Relaxed structures: Mg3AlB8

In Mg3AlB8, every Mg atom was replaced by Ag or In. Each began in the structure of Mg3AlB8, and the atoms and the lattice relaxed within its symmetry.

Mg3AlB8 (P6/mmm), relaxed in r2SCAN (VASP):
{"group": "P6/mmm", "cell": {"a": 3.045, "c": 13.757}, "sites": [["Al", "1b", 0, 0, 0.5], ["B", "4h", "1/3", "2/3", 0.1276], ["B", "4h", "1/3", "2/3", 0.3858], ["Mg", "1a", 0, 0, 0], ["Mg", "2e", 0, 0, 0.2529]]}

Mg3AlB8 (P6/mmm), relaxed in PBEsol (GPAW):
{"group": "P6/mmm", "cell": {"a": 3.044, "c": 13.742}, "sites": [["Al", "1b", 0, 0, 0.5], ["B", "4h", "1/3", "2/3", 0.1275], ["B", "4h", "1/3", "2/3", 0.3857], ["Mg", "1a", 0, 0, 0], ["Mg", "2e", 0, 0, 0.2529]]}

Mg3AlB8 (P6/mmm), relaxed in SG4 (VASP):
{"group": "P6/mmm", "cell": {"a": 3.04, "c": 13.709}, "sites": [["Al", "1b", 0, 0, 0.5], ["B", "4h", "1/3", "2/3", 0.1275], ["B", "4h", "1/3", "2/3", 0.3858], ["Mg", "1a", 0, 0, 0], ["Mg", "2e", 0, 0, 0.253]]}

Ag3AlB8 (P6/mmm), unstable to distortion according to a learned potential, relaxed in PBEsol (GPAW):
{"group": "P6/mmm", "cell": {"a": 3.016, "c": 14.929}, "sites": [["Ag", "1a", 0, 0, 0], ["Ag", "2e", 0, 0, 0.2655], ["Al", "1b", 0, 0, 0.5], ["B", "4h", "1/3", "2/3", 0.1324], ["B", "4h", "1/3", "2/3", 0.3973]]}

Ag3AlB8 (P6/mmm), unstable to distortion according to a learned potential, relaxed in SG4 (VASP):
{"group": "P6/mmm", "cell": {"a": 3.013, "c": 14.831}, "sites": [["Ag", "1a", 0, 0, 0], ["Ag", "2e", 0, 0, 0.2653], ["Al", "1b", 0, 0, 0.5], ["B", "4h", "1/3", "2/3", 0.1323], ["B", "4h", "1/3", "2/3", 0.397]]}

In3AlB8 (P6/mmm), unstable to distortion according to a learned potential, relaxed in PBEsol (GPAW):
{"group": "P6/mmm", "cell": {"a": 3.077, "c": 16.155}, "sites": [["Al", "1b", 0, 0, 0.5], ["B", "4h", "1/3", "2/3", 0.1241], ["B", "4h", "1/3", "2/3", 0.4056], ["In", "1a", 0, 0, 0], ["In", "2e", 0, 0, 0.2607]]}

In3AlB8 (P6/mmm), unstable to distortion according to a learned potential, relaxed in SG4 (VASP):
{"group": "P6/mmm", "cell": {"a": 3.085, "c": 15.785}, "sites": [["Al", "1b", 0, 0, 0.5], ["B", "4h", "1/3", "2/3", 0.1279], ["B", "4h", "1/3", "2/3", 0.4032], ["In", "1a", 0, 0, 0], ["In", "2e", 0, 0, 0.2604]]}

Ag3AlB8 (P6/mmm), held on the lattice of Mg3AlB8, relaxed in r2SCAN (VASP):
{"group": "P6/mmm", "cell": {"a": 3.045, "c": 13.757}, "sites": [["Ag", "1a", 0, 0, 0], ["Ag", "2e", 0, 0, 0.2635], ["Al", "1b", 0, 0, 0.5], ["B", "4h", "1/3", "2/3", 0.1315], ["B", "4h", "1/3", "2/3", 0.3951]]}

Ag3AlB8 (P6/mmm), held on the lattice of Mg3AlB8, relaxed in PBEsol (GPAW):
{"group": "P6/mmm", "cell": {"a": 3.044, "c": 13.743}, "sites": [["Ag", "1a", 0, 0, 0], ["Ag", "2e", 0, 0, 0.263], ["Al", "1b", 0, 0, 0.5], ["B", "4h", "1/3", "2/3", 0.1315], ["B", "4h", "1/3", "2/3", 0.3935]]}

Ag3AlB8 (P6/mmm), held on the lattice of Mg3AlB8, relaxed in SG4 (VASP):
{"group": "P6/mmm", "cell": {"a": 3.04, "c": 13.711}, "sites": [["Ag", "1a", 0, 0, 0], ["Ag", "2e", 0, 0, 0.263], ["Al", "1b", 0, 0, 0.5], ["B", "4h", "1/3", "2/3", 0.1315], ["B", "4h", "1/3", "2/3", 0.3935]]}
